Monoclinic BiSbAlS4Br from first principles

BiSbAlS4Br was built from Sb2AlS4Br (C2/m; itself a constructed crystal) by replacing 50% of the Sb by Bi in an ordered pattern.

Our DFT code relaxed the cell in r2SCAN+D3(BJ), with our DFT code's soft PAW datasets, plane waves to 500 eV, Gaussian smearing of 0.02 eV. A copy was also relaxed with the hybrid HSE06+D3(BJ) (our DFT code) and rVV10 (our DFT code).

Computing times, on virtual CPUs of a shared AMD EPYC server
Method | k-points | One run
r2SCAN+D3(BJ) (our DFT code) | 7×7×7 | 2.5 min on 1 CPU
rVV10 (our DFT code) | 7×7×7 | 96 s on 1 CPU
r2SCAN+rVV10 (our DFT code) | 7×7×7 | 85 s on 1 CPU
DD-r2SCANH (VASP) | 4×4×4 | not given
HSE06+D3(BJ) (our DFT code) | 4×4×4 | 68 s on 2 CPUs
One run is the wall time to compute the 8-atom cell from scratch, at fixed geometry with those k-points, plus any analysis of its bands, orbitals and charges, which differs between methods. One run of DD-r2SCANH (VASP) leaves out the run for its permittivity. Semilocal runs correct the energies, forces and stresses of HSE06+D3(BJ) (our DFT code) for a coarse k-mesh, and a single run's time leaves them out.

Spin-orbit coupling is left out of the properties listed below, though the crystal holds Bi and Sb. The formation energy's elemental references include the Br2 molecule and the S8 molecule. HSE06+D3(BJ) (our DFT code): In tests on layered crystals, this functional made a layer's own lattice about 1% too small, and put the layers about 3% too close. The HSE06+D3(BJ) k-mesh is coarse, which can put its gap about 0.05 eV off.

The crystal is monoclinic (Cm). Its primitive cell in POSCAR format:
BiSbAlS4Br
1.0
0 -3.7266 0
-6.021 1.8633 -0.2456
-1.3655 1.8633 -8.4132
Al S Br Bi Sb
1 4 1 1 1
Direct
0.0052 0.0123 0.9981
0.8425 0.9609 0.724
0.1504 0.0263 0.2745
0.6102 0.2798 0.9405
0.3893 0.7279 0.0508
0.49 0.4842 0.4958
0.7963 0.3449 0.2478
0.2161 0.6636 0.7685

At 0 K, r2SCAN+D3(BJ) finds no imaginary vibration at the zone centre. Its r2SCAN+D3(BJ) energy of mixing from Sb2AlS4Br and Bi2AlS4Br in the C2/m structure is −3 meV/atom.

Property | r2SCAN+D3(BJ) | HSE06+D3(BJ) | rVV10
Band gap (eV) | 1.89 | 2.17 | 1.51
Formation energy (eV/atom) | −0.812 | −0.826 | −0.771
Volume per atom (Å³) | 23.44 | 22.01 | 24.15
Bulk modulus (GPa) | n/a | 39 | 33

In r2SCAN+D3(BJ) the gap is nearly direct; the valence edge is mainly S p.